Relaxed point defects in Pd2TiLi (Fm-3m)

Each is one defect in a periodic cell, named by the atoms that it adds and removes. Nearby atoms may have rearranged, and its site needn't be the most stable one. Unless it was free, the lattice is the bulk crystal's, which may come from another functional.

One Li vacancy (Li15Pd32Ti16), relaxed in r2SCAN:
63
Lattice="-6.1265 6.1265 -6.1265 6.1265 6.1265 -6.1265 6.1265 -6.1265 -6.1265" pbc="T T T"
Pd 1.534 1.534 -13.781
Pd 4.593 1.534 -13.781
Pd 1.534 4.593 -13.781
Pd 4.593 4.593 -13.781
Li 6.127 3.063 -12.253
Li 3.063 6.127 -12.253
Ti 3.063 3.063 -12.239
Pd 1.534 -1.528 -10.719
Pd 4.593 -1.528 -10.719
Pd -1.528 1.534 -10.719
Pd 7.654 1.534 -10.719
Pd 1.551 1.551 -10.702
Pd 4.576 1.551 -10.702
Pd -1.528 4.593 -10.719
Pd 1.551 4.576 -10.702
Pd 4.576 4.576 -10.702
Pd 7.654 4.593 -10.719
Pd 1.534 7.654 -10.719
Pd 4.593 7.654 -10.719
Li 0 0 -9.19
Ti 3.063 0.014 -9.19
Li 6.127 0 -9.19
Ti 9.19 0 -9.19
Ti 0.014 3.063 -9.19
Ti 6.113 3.063 -9.19
Li 0 6.127 -9.19
Ti 3.063 6.113 -9.19
Ti 0 9.19 -9.19
Pd 1.534 -1.528 -7.66
Pd 4.593 -1.528 -7.66
Pd -1.528 1.534 -7.66
Pd 7.654 1.534 -7.66
Pd 1.551 1.551 -7.677
Pd 4.576 1.551 -7.677
Pd -1.528 4.593 -7.66
Pd 1.551 4.576 -7.677
Pd 4.576 4.576 -7.677
Pd 7.654 4.593 -7.66
Pd 1.534 7.654 -7.66
Pd 4.593 7.654 -7.66
Ti 3.063 -3.063 -6.126
Li 6.126 -3.063 -6.127
Ti 0 0 -6.126
Li 3.063 0 -6.126
Ti 6.126 0 -6.126
Ti -3.063 3.063 -6.126
Li 0 3.063 -6.126
Ti 3.063 3.063 -6.14
Li 6.127 3.063 -6.126
Li -3.063 6.126 -6.127
Ti 0 6.126 -6.126
Li 3.063 6.127 -6.126
Pd 1.534 1.534 -4.599
Pd 4.593 1.534 -4.599
Pd 1.534 4.593 -4.599
Pd 4.593 4.593 -4.599
Li 3.063 -3.063 -3.063
Li 0 0 -3.063
Ti 3.063 0 -3.063
Li -3.063 3.063 -3.063
Ti 0 3.063 -3.063
Li 3.063 3.063 -3.063
Ti 0 0 0

One Ti vacancy (Li16Pd32Ti15), relaxed in r2SCAN:
63
Lattice="-6.1265 6.1265 -6.1265 6.1265 6.1265 -6.1265 6.1265 -6.1265 -6.1265" pbc="T T T"
Pd 4.595 4.595 -13.781
Ti 3.037 3.037 -12.253
Li 6.126 3.063 -12.253
Li 3.063 6.126 -12.253
Pd 1.488 1.488 -10.764
Pd 4.598 1.531 -10.722
Pd 7.654 1.531 -10.722
Pd 1.531 4.598 -10.722
Pd 4.595 4.595 -10.725
Pd 1.531 7.654 -10.722
Li 0 0 -9.183
Ti 3.037 0 -9.216
Li 6.126 0 -9.19
Ti 9.216 0 -9.216
Ti 0 3.037 -9.216
Li 3.063 3.063 -9.19
Ti 6.126 3.089 -9.164
Li 0 6.126 -9.19
Ti 3.089 6.126 -9.164
Ti 0 9.216 -9.216
Pd 1.531 -1.531 -7.654
Pd 4.595 -1.528 -7.658
Pd 7.658 -1.528 -7.658
Pd -1.531 1.531 -7.654
Pd 1.531 1.531 -7.654
Pd 4.595 1.528 -7.658
Pd 7.658 1.528 -7.658
Pd -1.528 4.595 -7.658
Pd 1.528 4.595 -7.658
Pd -1.528 7.658 -7.658
Pd 1.528 7.658 -7.658
Pd 4.638 4.638 -7.615
Ti 3.089 -3.089 -6.126
Li 6.126 -3.057 -6.126
Ti 0 0 -6.126
Li 3.063 0 -6.126
Ti 6.126 0 -6.126
Ti -3.089 3.089 -6.126
Li 0 3.063 -6.126
Ti 3.089 3.089 -6.126
Li 6.126 3.057 -6.126
Li -3.057 6.126 -6.126
Ti 0 6.126 -6.126
Li 3.057 6.126 -6.126
Pd 4.638 -4.638 -4.638
Pd 1.531 -1.531 -4.598
Pd 4.595 -1.528 -4.595
Pd -1.531 1.531 -4.598
Pd 1.531 1.531 -4.598
Pd 4.595 1.528 -4.595
Pd -4.638 4.638 -4.638
Pd -1.528 4.595 -4.595
Pd 1.528 4.595 -4.595
Pd 4.638 4.638 -4.638
Li 3.063 -3.063 -3.063
Li 0 0 -3.07
Li -3.063 3.063 -3.063
Li 3.063 3.063 -3.063
Ti 3.037 0 -3.037
Ti 0 3.037 -3.037
Pd 1.488 -1.488 -1.488
Pd -1.488 1.488 -1.488
Pd 1.488 1.488 -1.488

One Pd vacancy (Li16Pd31Ti16), relaxed in r2SCAN:
63
Lattice="-6.1265 6.1265 -6.1265 6.1265 6.1265 -6.1265 6.1265 -6.1265 -6.1265" pbc="T T T"
Pd 4.609 4.609 -16.839
Li 3.064 3.064 -15.315
Ti 6.111 3.056 -15.301
Ti 3.056 6.111 -15.301
Pd 4.58 1.523 -13.77
Pd 1.523 4.58 -13.77
Pd 4.543 4.543 -13.732
Li 3.061 0.002 -12.251
Li 0.002 3.061 -12.251
Li 6.125 3.064 -12.254
Li 3.064 6.125 -12.254
Ti 0.085 0.085 -12.167
Ti 2.978 2.978 -12.167
Ti 6.111 6.111 -12.246
Pd 4.58 -1.517 -10.73
Pd 4.628 1.532 -10.721
Pd 7.658 1.532 -10.721
Pd 10.688 1.532 -10.721
Pd -1.517 4.58 -10.73
Pd 1.532 4.628 -10.721
Pd 4.58 4.58 -10.712
Pd 1.532 7.658 -10.721
Pd 1.532 10.688 -10.721
Ti 2.978 0.085 -9.275
Ti 0.085 2.978 -9.275
Li 3.064 -3.062 -9.189
Ti 6.111 -3.048 -9.197
Li 0.002 0.002 -9.192
Li 6.125 -0.001 -9.189
Li -3.062 3.064 -9.189
Li 3.061 3.061 -9.192
Ti 6.133 3.078 -9.174
Ti -3.048 6.111 -9.197
Li -0.001 6.125 -9.189
Ti 3.078 6.133 -9.174
Li 6.126 6.126 -9.188
Pd 1.523 -1.517 -7.673
Pd 4.543 -1.48 -7.71
Pd -1.517 1.523 -7.673
Pd 4.58 1.541 -7.673
Pd 7.658 1.532 -7.658
Pd -1.48 4.543 -7.71
Pd 1.541 4.58 -7.673
Pd 1.532 7.658 -7.658
Pd 4.609 -4.586 -7.644
Pd 1.532 1.532 -7.625
Pd -4.586 4.609 -7.644
Pd 4.647 4.647 -7.606
Ti 3.056 -3.048 -6.142
Li 3.064 -0.001 -6.128
Ti 6.111 0.007 -6.142
Ti -3.048 3.056 -6.142
Li -0.001 3.064 -6.128
Ti 3.078 3.078 -6.12
Li 6.126 3.065 -6.127
Ti 0.007 6.111 -6.142
Li 3.065 6.126 -6.127
Pd 1.532 -1.532 -4.595
Pd -1.532 1.532 -4.595
Pd 1.532 1.532 -4.595
Pd 4.595 1.532 -4.595
Pd 1.532 4.595 -4.595
Pd 1.532 1.532 -1.565
